Relaxed structures from a DFT study of an adlayer of atomic O on Co(0001)

They can include metastable forms and reference structures, such as a clean host or a free molecule. Learned potentials proposed many of the starting structures, and made any amorphous part.

A slab (Co64O8, net moment 99.1 μB), relaxed in rev-vdW-DF2 with the first 32 atoms held:
72
Lattice="9.913 0 0 -4.9565 8.5849 0 0 0 20" pbc="T T F"
Co 0 1.431 6
Co 2.478 1.431 6
Co 4.957 1.431 6
Co 7.435 1.431 6
Co -1.239 3.577 6
Co 1.239 3.577 6
Co 3.717 3.577 6
Co 6.196 3.577 6
Co -2.478 5.723 6
Co 0 5.723 6
Co 2.478 5.723 6
Co 4.957 5.723 6
Co -3.717 7.87 6
Co -1.239 7.87 6
Co 1.239 7.87 6
Co 3.717 7.87 6
Co 1.239 0.715 8.001
Co 3.717 0.715 8.001
Co 6.196 0.715 8.001
Co 8.674 0.715 8.001
Co 0 2.862 8.001
Co 2.478 2.862 8.001
Co 4.957 2.862 8.001
Co 7.435 2.862 8.001
Co -1.239 5.008 8.001
Co 1.239 5.008 8.001
Co 3.717 5.008 8.001
Co 6.196 5.008 8.001
Co -2.478 7.154 8.001
Co 0 7.154 8.001
Co 2.478 7.154 8.001
Co 4.957 7.154 8.001
Co -0.006 1.447 10.016
Co 2.489 1.425 10.017
Co 4.959 1.434 9.995
Co 7.418 1.412 10.035
Co -1.233 3.583 10.033
Co 1.231 3.581 10.009
Co 3.728 3.574 10.019
Co -2.475 5.726 9.995
Co -0.017 5.705 10.035
Co 2.472 5.739 10.016
Co 4.967 5.717 10.017
Co -3.707 7.867 10.019
Co 1.245 7.875 10.033
Co 3.71 7.873 10.009
Co 6.203 3.587 10.053
Co -1.232 7.88 10.053
Co 2.485 2.862 11.94
Co 4.963 7.155 11.94
Co 1.247 0.711 11.97
Co 8.701 0.758 11.98
Co 7.436 2.801 11.965
Co 3.725 5.004 11.97
Co 1.266 5.05 11.98
Co 0.001 7.094 11.965
Co 3.67 0.743 12.114
Co 6.176 0.75 12.116
Co 0.024 2.826 12.09
Co 4.966 2.915 12.079
Co -1.259 5.042 12.116
Co 6.149 5.035 12.114
Co 2.502 7.118 12.09
Co -2.469 7.207 12.079
O -1.305 3.48 13.137
O 1.343 3.619 13.122
O 1.173 7.773 13.137
O 3.821 7.912 13.122
O 2.389 0.055 13.223
O 4.921 1.509 13.194
O 4.867 4.348 13.223
O -2.514 5.802 13.193

A slab (Co64O10, net moment 92.4 μB), relaxed in rev-vdW-DF2 with the first 32 atoms held:
74
Lattice="9.913 0 0 -4.9565 8.5849 0 0 0 20" pbc="T T F"
Co 0 1.431 6
Co 2.478 1.431 6
Co 4.957 1.431 6
Co 7.435 1.431 6
Co -1.239 3.577 6
Co 1.239 3.577 6
Co 3.717 3.577 6
Co 6.196 3.577 6
Co -2.478 5.723 6
Co 0 5.723 6
Co 2.478 5.723 6
Co 4.957 5.723 6
Co -3.717 7.87 6
Co -1.239 7.87 6
Co 1.239 7.87 6
Co 3.717 7.87 6
Co 1.239 0.715 8.001
Co 3.717 0.715 8.001
Co 6.196 0.715 8.001
Co 8.674 0.715 8.001
Co 0 2.862 8.001
Co 2.478 2.862 8.001
Co 4.957 2.862 8.001
Co 7.435 2.862 8.001
Co -1.239 5.008 8.001
Co 1.239 5.008 8.001
Co 3.717 5.008 8.001
Co 6.196 5.008 8.001
Co -2.478 7.154 8.001
Co 0 7.154 8.001
Co 2.478 7.154 8.001
Co 4.957 7.154 8.001
Co 4.949 5.722 9.941
Co 0 1.422 10.045
Co 2.483 1.426 9.979
Co 4.947 1.412 10.031
Co 7.426 1.431 10.047
Co -1.254 3.579 10.03
Co 1.242 3.578 9.995
Co 3.719 3.589 9.991
Co 6.204 3.583 10.037
Co -2.482 5.721 10.003
Co 0.006 5.736 9.989
Co 2.481 5.72 10.011
Co -3.718 7.869 10.021
Co -1.215 7.869 10.038
Co 1.225 7.87 10.009
Co 3.721 7.876 10.004
Co 4.958 2.823 11.932
Co -2.474 7.15 11.946
Co 2.494 7.188 11.922
Co -0.026 2.861 11.954
Co 2.486 2.909 12.016
Co -1.265 5.008 12.026
Co 1.267 4.953 12.033
Co 3.7 5.001 12.03
Co 6.192 5.054 12.025
Co 4.946 7.154 12.014
Co 1.223 0.7 12.082
Co 3.685 0.744 12.094
Co 6.191 0.742 12.092
Co 8.723 0.702 12.156
Co 0.037 7.125 12.23
Co 7.39 2.901 12.328
O 2.431 1.527 13.157
O 5.983 2.131 13.23
O -1.112 2.188 13.219
O 2.506 4.295 13.214
O -2.511 4.493 13.238
O 0.019 5.55 13.176
O 4.926 5.725 13.152
O -1.353 7.847 13.156
O 1.437 7.894 13.169
O 5.014 8.483 13.229

A slab (Co64O10, net moment 92.9 μB), relaxed in rev-vdW-DF2 with the first 32 atoms held:
74
Lattice="9.913 0 0 -4.9565 8.5849 0 0 0 20" pbc="T T F"
Co 0 1.431 6
Co 2.478 1.431 6
Co 4.957 1.431 6
Co 7.435 1.431 6
Co -1.239 3.577 6
Co 1.239 3.577 6
Co 3.717 3.577 6
Co 6.196 3.577 6
Co -2.478 5.723 6
Co 0 5.723 6
Co 2.478 5.723 6
Co 4.957 5.723 6
Co -3.717 7.87 6
Co -1.239 7.87 6
Co 1.239 7.87 6
Co 3.717 7.87 6
Co 1.239 0.715 8.001
Co 3.717 0.715 8.001
Co 6.196 0.715 8.001
Co 8.674 0.715 8.001
Co 0 2.862 8.001
Co 2.478 2.862 8.001
Co 4.957 2.862 8.001
Co 7.435 2.862 8.001
Co -1.239 5.008 8.001
Co 1.239 5.008 8.001
Co 3.717 5.008 8.001
Co 6.196 5.008 8.001
Co -2.478 7.154 8.001
Co 0 7.154 8.001
Co 2.478 7.154 8.001
Co 4.957 7.154 8.001
Co -0.003 1.431 9.997
Co 2.491 1.434 9.988
Co 4.948 1.41 10.03
Co -1.252 3.58 10.021
Co 1.248 3.593 9.998
Co 3.721 3.592 9.998
Co 6.208 3.574 10.027
Co -2.472 5.722 10.001
Co 0.011 5.734 9.988
Co 4.954 5.721 9.963
Co -3.728 7.861 10.008
Co -1.219 7.865 10.042
Co 1.24 7.864 10.028
Co 3.718 7.869 9.993
Co 7.428 1.429 10.068
Co 2.489 5.747 10.061
Co 1.221 0.707 11.931
Co -0.016 2.839 11.924
Co 4.966 2.82 11.937
Co -2.525 7.157 11.948
Co 2.483 2.911 12.03
Co -1.262 4.99 12.017
Co 1.283 4.959 12.047
Co 6.231 5.016 12.004
Co 4.992 7.126 12.034
Co 3.684 0.736 12.104
Co 6.144 0.744 12.11
Co 8.742 0.758 12.068
Co 3.705 4.959 12.054
Co 2.497 7.21 12.09
Co 0.009 7.102 12.193
Co 7.426 2.862 12.356
O 2.352 1.478 13.12
O 4.986 5.655 13.14
O -1.381 7.828 13.143
O -1.039 2.142 13.233
O 5.989 2.141 13.246
O 2.498 4.283 13.236
O -2.485 4.465 13.24
O 0.014 5.542 13.168
O 1.276 7.913 13.204
O 3.817 7.918 13.151

A slab (Co64O10, net moment 93.2 μB), relaxed in rev-vdW-DF2 with the first 32 atoms held:
74
Lattice="9.913 0 0 -4.9565 8.5849 0 0 0 20" pbc="T T F"
Co 0 1.431 6
Co 2.478 1.431 6
Co 4.957 1.431 6
Co 7.435 1.431 6
Co -1.239 3.577 6
Co 1.239 3.577 6
Co 3.717 3.577 6
Co 6.196 3.577 6
Co -2.478 5.723 6
Co 0 5.723 6
Co 2.478 5.723 6
Co 4.957 5.723 6
Co -3.717 7.87 6
Co -1.239 7.87 6
Co 1.239 7.87 6
Co 3.717 7.87 6
Co 1.239 0.715 8.001
Co 3.717 0.715 8.001
Co 6.196 0.715 8.001
Co 8.674 0.715 8.001
Co 0 2.862 8.001
Co 2.478 2.862 8.001
Co 4.957 2.862 8.001
Co 7.435 2.862 8.001
Co -1.239 5.008 8.001
Co 1.239 5.008 8.001
Co 3.717 5.008 8.001
Co 6.196 5.008 8.001
Co -2.478 7.154 8.001
Co 0 7.154 8.001
Co 2.478 7.154 8.001
Co 4.957 7.154 8.001
Co 0.009 1.411 10.029
Co 2.473 1.424 9.992
Co 4.95 1.429 10.016
Co 7.447 1.44 10.048
Co -1.252 3.583 10.036
Co 1.234 3.584 9.982
Co 3.719 3.584 9.988
Co 6.212 3.587 10.036
Co 0.003 5.724 9.961
Co 2.485 5.721 10.004
Co 4.96 5.737 9.988
Co -1.242 7.867 10.034
Co 1.232 7.864 9.978
Co 3.734 7.868 10.002
Co -2.469 5.744 10.056
Co -3.719 7.86 10.083
Co -0.023 2.822 11.934
Co 2.432 7.195 11.918
Co 6.179 0.697 11.958
Co 3.746 0.765 12.05
Co 2.467 2.92 11.995
Co 4.973 2.85 11.953
Co 1.276 4.984 12.001
Co 3.693 4.951 12.025
Co 6.224 5.003 12.047
Co 0.057 7.14 12.029
Co 1.234 0.747 12.097
Co 8.678 0.738 12.09
Co -1.252 4.999 12.057
Co -2.464 7.158 12.146
Co 4.91 7.114 12.21
Co 7.437 2.869 12.385
O 2.502 1.556 13.137
O 0.065 5.672 13.129
O -1.111 7.915 13.146
O 6.011 2.022 13.195
O -1.036 2.12 13.242
O 2.459 4.294 13.205
O 4.93 5.551 13.178
O -3.724 7.898 13.207
O 3.502 7.885 13.158
O -2.471 4.463 13.274

A slab (Co64O10, net moment 92.2 μB), relaxed in rev-vdW-DF2 with the first 32 atoms held:
74
Lattice="9.913 0 0 -4.9565 8.5849 0 0 0 20" pbc="T T F"
Co 0 1.431 6
Co 2.478 1.431 6
Co 4.957 1.431 6
Co 7.435 1.431 6
Co -1.239 3.577 6
Co 1.239 3.577 6
Co 3.717 3.577 6
Co 6.196 3.577 6
Co -2.478 5.723 6
Co 0 5.723 6
Co 2.478 5.723 6
Co 4.957 5.723 6
Co -3.717 7.87 6
Co -1.239 7.87 6
Co 1.239 7.87 6
Co 3.717 7.87 6
Co 1.239 0.715 8.001
Co 3.717 0.715 8.001
Co 6.196 0.715 8.001
Co 8.674 0.715 8.001
Co 0 2.862 8.001
Co 2.478 2.862 8.001
Co 4.957 2.862 8.001
Co 7.435 2.862 8.001
Co -1.239 5.008 8.001
Co 1.239 5.008 8.001
Co 3.717 5.008 8.001
Co 6.196 5.008 8.001
Co -2.478 7.154 8.001
Co 0 7.154 8.001
Co 2.478 7.154 8.001
Co 4.957 7.154 8.001
Co -0.014 1.426 10.032
Co 2.484 1.432 9.998
Co 7.419 1.438 10.04
Co -1.259 3.579 10.036
Co 1.245 3.572 9.982
Co 3.716 3.584 9.985
Co -2.477 5.718 10
Co 0.005 5.735 10.001
Co 2.492 5.718 10.007
Co 4.947 5.717 9.952
Co -3.717 7.868 10.002
Co -1.212 7.876 10.033
Co 1.228 7.87 10.007
Co 3.71 7.884 9.999
Co 4.938 1.431 10.061
Co 6.186 3.577 10.073
Co 0.001 2.872 11.949
Co 1.259 4.967 11.932
Co -2.466 7.148 11.931
Co 2.492 7.156 11.927
Co 1.199 0.68 12.038
Co 2.423 2.893 12.024
Co -1.261 5.002 12.045
Co 3.716 5.049 12.029
Co 6.23 5.077 12.037
Co 4.944 7.186 11.981
Co 3.684 0.713 12.12
Co 8.713 0.711 12.146
Co 6.189 0.754 12.073
Co 4.936 2.829 12.089
Co 7.38 2.903 12.338
Co 0.052 7.139 12.253
O 2.365 1.479 13.137
O 3.648 3.632 13.13
O 4.955 5.799 13.129
O -1.095 2.199 13.204
O 0.094 5.521 13.152
O -1.359 7.817 13.171
O 1.457 7.902 13.167
O 5 8.493 13.217
O 6.05 2.083 13.281
O -2.498 4.486 13.254

A slab (Co64O12, net moment 87.6 μB), relaxed in rev-vdW-DF2 with the first 32 atoms held:
76
Lattice="9.913 0 0 -4.9565 8.5849 0 0 0 20" pbc="T T F"
Co 0 1.431 6
Co 2.478 1.431 6
Co 4.957 1.431 6
Co 7.435 1.431 6
Co -1.239 3.577 6
Co 1.239 3.577 6
Co 3.717 3.577 6
Co 6.196 3.577 6
Co -2.478 5.723 6
Co 0 5.723 6
Co 2.478 5.723 6
Co 4.957 5.723 6
Co -3.717 7.87 6
Co -1.239 7.87 6
Co 1.239 7.87 6
Co 3.717 7.87 6
Co 1.239 0.715 8.001
Co 3.717 0.715 8.001
Co 6.196 0.715 8.001
Co 8.674 0.715 8.001
Co 0 2.862 8.001
Co 2.478 2.862 8.001
Co 4.957 2.862 8.001
Co 7.435 2.862 8.001
Co -1.239 5.008 8.001
Co 1.239 5.008 8.001
Co 3.717 5.008 8.001
Co 6.196 5.008 8.001
Co -2.478 7.154 8.001
Co 0 7.154 8.001
Co 2.478 7.154 8.001
Co 4.957 7.154 8.001
Co 0.001 1.418 10.011
Co 2.493 1.419 9.951
Co 4.944 1.424 10.01
Co 7.431 1.431 10.013
Co -1.259 3.583 10.004
Co 1.248 3.58 9.952
Co 3.728 3.588 10.005
Co -2.491 5.72 10.026
Co -0.003 5.746 9.962
Co 2.486 5.721 10.017
Co 4.951 5.72 10.046
Co -3.712 7.861 10.038
Co -1.221 7.869 10.001
Co 1.228 7.858 9.961
Co 3.722 7.868 10.013
Co 6.197 3.581 10.051
Co -0.011 2.872 11.904
Co 3.687 0.744 12.041
Co 6.195 0.713 11.971
Co 1.236 0.753 12.035
Co 2.441 2.873 11.96
Co -1.242 4.99 12.003
Co 1.198 4.951 11.97
Co -2.478 7.149 12.038
Co 2.501 7.185 11.992
Co 8.726 0.747 12.105
Co 4.978 2.841 12.065
Co 0.03 7.143 12.14
Co 3.639 4.989 12.24
Co 4.955 7.162 12.244
Co 7.43 2.828 12.274
Co 6.194 5.012 12.275
O 2.458 1.518 13.132
O 0.01 5.606 13.14
O -1.276 7.901 13.145
O 1.352 7.936 13.141
O 0.065 0.085 13.213
O 6.096 1.996 13.212
O -1.066 2.204 13.182
O 2.29 4.19 13.184
O 4.891 4.191 13.243
O -2.354 4.343 13.242
O 3.586 6.5 13.233
O -3.611 6.515 13.253

A slab (Co64O12, net moment 87.7 μB), relaxed in rev-vdW-DF2 with the first 32 atoms held:
76
Lattice="9.913 0 0 -4.9565 8.5849 0 0 0 20" pbc="T T F"
Co 0 1.431 6
Co 2.478 1.431 6
Co 4.957 1.431 6
Co 7.435 1.431 6
Co -1.239 3.577 6
Co 1.239 3.577 6
Co 3.717 3.577 6
Co 6.196 3.577 6
Co -2.478 5.723 6
Co 0 5.723 6
Co 2.478 5.723 6
Co 4.957 5.723 6
Co -3.717 7.87 6
Co -1.239 7.87 6
Co 1.239 7.87 6
Co 3.717 7.87 6
Co 1.239 0.715 8.001
Co 3.717 0.715 8.001
Co 6.196 0.715 8.001
Co 8.674 0.715 8.001
Co 0 2.862 8.001
Co 2.478 2.862 8.001
Co 4.957 2.862 8.001
Co 7.435 2.862 8.001
Co -1.239 5.008 8.001
Co 1.239 5.008 8.001
Co 3.717 5.008 8.001
Co 6.196 5.008 8.001
Co -2.478 7.154 8.001
Co 0 7.154 8.001
Co 2.478 7.154 8.001
Co 4.957 7.154 8.001
Co 1.231 7.865 9.945
Co 0.011 1.436 10.045
Co 2.485 1.43 9.971
Co 4.951 1.424 9.985
Co 7.439 1.435 10.008
Co -1.241 3.58 10.042
Co 1.244 3.579 9.97
Co 3.719 3.578 9.976
Co 6.202 3.583 10.041
Co -2.49 5.716 10.029
Co 0 5.733 9.989
Co 2.469 5.721 9.985
Co 4.963 5.728 10.042
Co -3.716 7.865 10.042
Co -1.228 7.862 9.989
Co 3.724 7.872 10.008
Co 3.711 0.72 12.006
Co 6.203 0.724 11.951
Co 4.952 2.841 12.014
Co 2.497 2.873 11.988
Co -1.272 5 12.046
Co 1.239 5.004 12.005
Co 3.697 5.015 12.015
Co -2.504 7.131 12.046
Co 2.487 7.158 11.951
Co 1.239 0.714 12.078
Co 8.73 0.749 12.101
Co -0.001 2.864 12.079
Co 0.029 7.173 12.107
Co 7.421 2.837 12.276
Co 6.165 4.99 12.313
Co 4.926 7.153 12.279
O 2.524 1.474 13.116
O 1.299 3.599 13.114
O -0.004 5.679 13.121
O -1.282 7.89 13.122
O 1.37 7.947 13.114
O 0.041 0.073 13.239
O 6.055 2.007 13.185
O -1.154 2.146 13.24
O 4.753 4.176 13.196
O 3.524 6.386 13.185
O -2.378 4.333 13.273
O -3.633 6.504 13.274

A slab (Co64O12, net moment 87.4 μB), relaxed in rev-vdW-DF2 with the first 32 atoms held:
76
Lattice="9.913 0 0 -4.9565 8.5849 0 0 0 20" pbc="T T F"
Co 0 1.431 6
Co 2.478 1.431 6
Co 4.957 1.431 6
Co 7.435 1.431 6
Co -1.239 3.577 6
Co 1.239 3.577 6
Co 3.717 3.577 6
Co 6.196 3.577 6
Co -2.478 5.723 6
Co 0 5.723 6
Co 2.478 5.723 6
Co 4.957 5.723 6
Co -3.717 7.87 6
Co -1.239 7.87 6
Co 1.239 7.87 6
Co 3.717 7.87 6
Co 1.239 0.715 8.001
Co 3.717 0.715 8.001
Co 6.196 0.715 8.001
Co 8.674 0.715 8.001
Co 0 2.862 8.001
Co 2.478 2.862 8.001
Co 4.957 2.862 8.001
Co 7.435 2.862 8.001
Co -1.239 5.008 8.001
Co 1.239 5.008 8.001
Co 3.717 5.008 8.001
Co 6.196 5.008 8.001
Co -2.478 7.154 8.001
Co 0 7.154 8.001
Co 2.478 7.154 8.001
Co 4.957 7.154 8.001
Co 1.234 3.561 9.949
Co 3.722 3.561 9.948
Co 0.006 1.423 10.032
Co 4.95 1.423 10.032
Co 7.434 1.45 9.972
Co -1.262 3.566 9.959
Co 6.218 3.566 9.959
Co -2.478 5.742 10.015
Co -0.014 5.732 10.004
Co 2.478 5.735 9.993
Co 4.97 5.732 10.004
Co 1.238 7.87 10.016
Co 3.719 7.87 10.016
Co 2.478 1.412 10.052
Co -3.713 7.882 10.06
Co -1.244 7.882 10.061
Co 1.272 4.983 11.9
Co 3.685 4.983 11.9
Co 6.217 0.683 12.007
Co 8.653 0.683 12.006
Co 0.02 2.929 11.96
Co 2.478 2.931 12.027
Co 4.937 2.928 11.96
Co -1.228 5.015 11.988
Co 6.185 5.015 11.988
Co 7.435 2.858 12.137
Co 2.478 7.091 12.115
Co 0.01 7.15 12.237
Co 4.946 7.15 12.237
Co 1.207 0.784 12.305
Co 3.749 0.784 12.305
Co -2.478 7.165 12.266
O -1.146 3.633 13.134
O 6.103 3.633 13.134
O 7.435 1.332 13.152
O 1.2 2.391 13.194
O 3.757 2.392 13.194
O 1.274 6.239 13.167
O 3.683 6.24 13.167
O -1.226 6.297 13.229
O 6.182 6.296 13.228
O 2.478 0.038 13.328
O 5.107 0.06 13.256
O 9.764 0.059 13.256

A slab (Co64O12, net moment 87 μB), relaxed in rev-vdW-DF2 with the first 32 atoms held:
76
Lattice="9.913 0 0 -4.9565 8.5849 0 0 0 20" pbc="T T F"
Co 0 1.431 6
Co 2.478 1.431 6
Co 4.957 1.431 6
Co 7.435 1.431 6
Co -1.239 3.577 6
Co 1.239 3.577 6
Co 3.717 3.577 6
Co 6.196 3.577 6
Co -2.478 5.723 6
Co 0 5.723 6
Co 2.478 5.723 6
Co 4.957 5.723 6
Co -3.717 7.87 6
Co -1.239 7.87 6
Co 1.239 7.87 6
Co 3.717 7.87 6
Co 1.239 0.715 8.001
Co 3.717 0.715 8.001
Co 6.196 0.715 8.001
Co 8.674 0.715 8.001
Co 0 2.862 8.001
Co 2.478 2.862 8.001
Co 4.957 2.862 8.001
Co 7.435 2.862 8.001
Co -1.239 5.008 8.001
Co 1.239 5.008 8.001
Co 3.717 5.008 8.001
Co 6.196 5.008 8.001
Co -2.478 7.154 8.001
Co 0 7.154 8.001
Co 2.478 7.154 8.001
Co 4.957 7.154 8.001
Co 2.487 1.421 9.941
Co 1.243 3.577 9.95
Co -0.003 5.734 9.94
Co -0.011 1.412 10.018
Co 4.942 1.428 9.981
Co 7.441 1.434 10.039
Co -1.26 3.576 10.018
Co 3.72 3.587 9.989
Co 6.204 3.586 10.046
Co 2.488 5.721 9.989
Co 4.957 5.724 10.044
Co -1.227 7.874 9.972
Co 1.23 7.858 9.981
Co 3.729 7.873 10.046
Co -2.481 5.727 10.057
Co -3.715 7.865 10.056
Co -0.015 2.854 11.908
Co 2.437 2.862 11.945
Co 1.216 4.973 11.945
Co 1.234 0.747 12.031
Co 6.186 0.711 11.994
Co 3.71 0.751 11.999
Co 4.97 2.865 12.025
Co -1.216 4.99 12.03
Co 0.025 7.135 11.999
Co 2.488 7.165 12.024
Co -2.448 7.173 12.066
Co 3.65 4.97 12.19
Co 8.668 0.717 12.331
Co 7.434 2.854 12.329
Co 6.224 5.029 12.291
Co 4.989 7.168 12.291
O 2.486 1.506 13.113
O 0.067 5.696 13.112
O -1.146 7.926 13.111
O 6.034 2.033 13.192
O -1.035 2.264 13.233
O 2.294 4.188 13.159
O 4.898 4.202 13.214
O 3.608 6.435 13.213
O 2.299 8.503 13.192
O 0.141 0.085 13.274
O -2.334 4.371 13.273
O -3.568 6.525 13.276

A slab (Co64O13, net moment 87 μB), relaxed in rev-vdW-DF2 with the first 32 atoms held:
77
Lattice="9.913 0 0 -4.9565 8.5849 0 0 0 20" pbc="T T F"
Co 0 1.431 6
Co 2.478 1.431 6
Co 4.957 1.431 6
Co 7.435 1.431 6
Co -1.239 3.577 6
Co 1.239 3.577 6
Co 3.717 3.577 6
Co 6.196 3.577 6
Co -2.478 5.723 6
Co 0 5.723 6
Co 2.478 5.723 6
Co 4.957 5.723 6
Co -3.717 7.87 6
Co -1.239 7.87 6
Co 1.239 7.87 6
Co 3.717 7.87 6
Co 1.239 0.715 8.001
Co 3.717 0.715 8.001
Co 6.196 0.715 8.001
Co 8.674 0.715 8.001
Co 0 2.862 8.001
Co 2.478 2.862 8.001
Co 4.957 2.862 8.001
Co 7.435 2.862 8.001
Co -1.239 5.008 8.001
Co 1.239 5.008 8.001
Co 3.717 5.008 8.001
Co 6.196 5.008 8.001
Co -2.478 7.154 8.001
Co 0 7.154 8.001
Co 2.478 7.154 8.001
Co 4.957 7.154 8.001
Co -0.002 1.448 9.999
Co 2.487 1.435 9.978
Co 4.967 1.444 10.016
Co 7.426 1.444 9.99
Co -1.251 3.588 10.015
Co 1.257 3.578 10.03
Co -2.483 5.701 10.017
Co 0.01 5.703 10.049
Co 2.476 5.699 10.029
Co 4.953 5.699 10.004
Co -3.729 7.867 9.967
Co -1.217 7.878 9.982
Co 1.243 7.875 9.987
Co 3.704 7.863 9.994
Co 3.717 3.567 10.053
Co 6.191 3.581 10.05
Co -2.459 7.2 11.879
Co 1.182 0.641 11.986
Co 3.704 0.641 12.001
Co 8.736 0.675 12.003
Co -0.011 2.852 12.034
Co 2.489 7.137 12.022
Co -0.035 7.164 12.043
Co 4.947 7.217 12.003
Co 6.219 0.706 12.094
Co 7.441 2.847 12.149
Co 2.46 2.777 12.186
Co 4.952 2.85 12.197
Co -1.263 5.036 12.195
Co 3.725 5.012 12.184
Co 6.187 5.058 12.19
Co 1.237 4.981 12.253
O 2.421 1.189 13.137
O 7.546 1.339 13.144
O -2.486 5.977 13.15
O 1.25 7.843 13.108
O 0 0.002 13.207
O 4.904 1.313 13.151
O -1.201 3.529 13.182
O 1.179 3.453 13.215
O 3.69 3.553 13.235
O 6.214 3.591 13.231
O -0.039 5.814 13.216
O 2.51 5.806 13.208
O 4.947 5.885 13.183

A slab (Co64O13, net moment 87.8 μB), relaxed in rev-vdW-DF2 with the first 32 atoms held:
77
Lattice="9.913 0 0 -4.9565 8.5849 0 0 0 20" pbc="T T F"
Co 0 1.431 6
Co 2.478 1.431 6
Co 4.957 1.431 6
Co 7.435 1.431 6
Co -1.239 3.577 6
Co 1.239 3.577 6
Co 3.717 3.577 6
Co 6.196 3.577 6
Co -2.478 5.723 6
Co 0 5.723 6
Co 2.478 5.723 6
Co 4.957 5.723 6
Co -3.717 7.87 6
Co -1.239 7.87 6
Co 1.239 7.87 6
Co 3.717 7.87 6
Co 1.239 0.715 8.001
Co 3.717 0.715 8.001
Co 6.196 0.715 8.001
Co 8.674 0.715 8.001
Co 0 2.862 8.001
Co 2.478 2.862 8.001
Co 4.957 2.862 8.001
Co 7.435 2.862 8.001
Co -1.239 5.008 8.001
Co 1.239 5.008 8.001
Co 3.717 5.008 8.001
Co 6.196 5.008 8.001
Co -2.478 7.154 8.001
Co 0 7.154 8.001
Co 2.478 7.154 8.001
Co 4.957 7.154 8.001
Co 0.003 1.429 10.045
Co 2.478 1.431 10.044
Co 4.941 1.426 9.995
Co 7.453 1.426 9.995
Co -1.225 3.563 9.995
Co 1.239 3.562 10.004
Co 3.705 3.563 9.995
Co 6.196 3.577 10.033
Co -2.482 5.74 9.995
Co -0.007 5.718 10.001
Co 2.485 5.719 10
Co 4.962 5.741 9.995
Co -3.718 7.87 10.044
Co -1.254 7.878 10.003
Co 1.24 7.878 10.001
Co 3.731 7.877 10.004
Co 6.193 0.725 11.993
Co 4.987 2.882 12.028
Co 7.4 2.882 12.029
Co -1.249 5.005 11.993
Co 3.723 5.005 11.99
Co 6.194 4.971 12.028
Co 1.237 5.084 12.023
Co 0.062 7.118 12.021
Co 2.411 7.118 12.023
Co 1.236 0.717 12.194
Co 3.737 0.695 12.16
Co 8.649 0.695 12.159
Co 0.006 2.893 12.159
Co 2.467 2.893 12.159
Co -2.451 7.147 12.16
Co 4.923 7.148 12.159
O 5.034 1.455 13.137
O 7.354 1.455 13.137
O -1.301 3.635 13.137
O 3.774 3.636 13.135
O -2.461 5.645 13.137
O 4.934 5.645 13.135
O -0.03 1.448 13.218
O 2.503 1.448 13.218
O 1.236 3.739 13.183
O 1.236 6.441 13.228
O -3.72 7.839 13.218
O -1.102 7.791 13.182
O 3.576 7.791 13.183

A slab (Co64O13, net moment 87.3 μB), relaxed in rev-vdW-DF2 with the first 32 atoms held:
77
Lattice="9.913 0 0 -4.9565 8.5849 0 0 0 20" pbc="T T F"
Co 0 1.431 6
Co 2.478 1.431 6
Co 4.957 1.431 6
Co 7.435 1.431 6
Co -1.239 3.577 6
Co 1.239 3.577 6
Co 3.717 3.577 6
Co 6.196 3.577 6
Co -2.478 5.723 6
Co 0 5.723 6
Co 2.478 5.723 6
Co 4.957 5.723 6
Co -3.717 7.87 6
Co -1.239 7.87 6
Co 1.239 7.87 6
Co 3.717 7.87 6
Co 1.239 0.715 8.001
Co 3.717 0.715 8.001
Co 6.196 0.715 8.001
Co 8.674 0.715 8.001
Co 0 2.862 8.001
Co 2.478 2.862 8.001
Co 4.957 2.862 8.001
Co 7.435 2.862 8.001
Co -1.239 5.008 8.001
Co 1.239 5.008 8.001
Co 3.717 5.008 8.001
Co 6.196 5.008 8.001
Co -2.478 7.154 8.001
Co 0 7.154 8.001
Co 2.478 7.154 8.001
Co 4.957 7.154 8.001
Co -0.005 1.429 10.017
Co 2.478 1.431 10.028
Co 4.956 1.436 9.998
Co 7.45 1.436 10.021
Co -1.241 3.562 10.003
Co 1.234 3.573 9.973
Co 3.722 3.574 9.999
Co -2.492 5.727 10.003
Co -0.01 5.717 10.004
Co 2.49 5.715 10.01
Co 4.97 5.731 10.023
Co -3.72 7.864 10.017
Co -1.247 7.866 9.973
Co 1.238 7.884 10.011
Co 3.734 7.878 10.005
Co 6.199 3.576 10.059
Co 1.281 0.743 12.041
Co 3.702 0.708 12.013
Co 6.191 0.706 12.031
Co 2.461 2.855 12.014
Co -1.233 5.014 12.01
Co 3.703 5.013 12.03
Co 1.242 5.088 12.018
Co 0.068 7.12 12.018
Co 2.415 7.121 12.027
Co 0.023 2.888 12.101
Co -2.447 7.165 12.1
Co 8.666 0.699 12.161
Co 4.937 2.853 12.158
Co 7.439 2.854 12.213
Co 6.189 5.02 12.21
Co 4.934 7.159 12.161
O 4.914 1.354 13.139
O 3.627 3.582 13.139
O 1.284 3.669 13.114
O -1.14 7.867 13.113
O 0.083 1.445 13.162
O 7.376 1.35 13.2
O 6.172 3.567 13.239
O -1.176 3.658 13.168
O -2.378 5.741 13.168
O 4.854 5.716 13.199
O 1.232 6.438 13.231
O 3.594 7.802 13.172
O -3.667 7.938 13.161
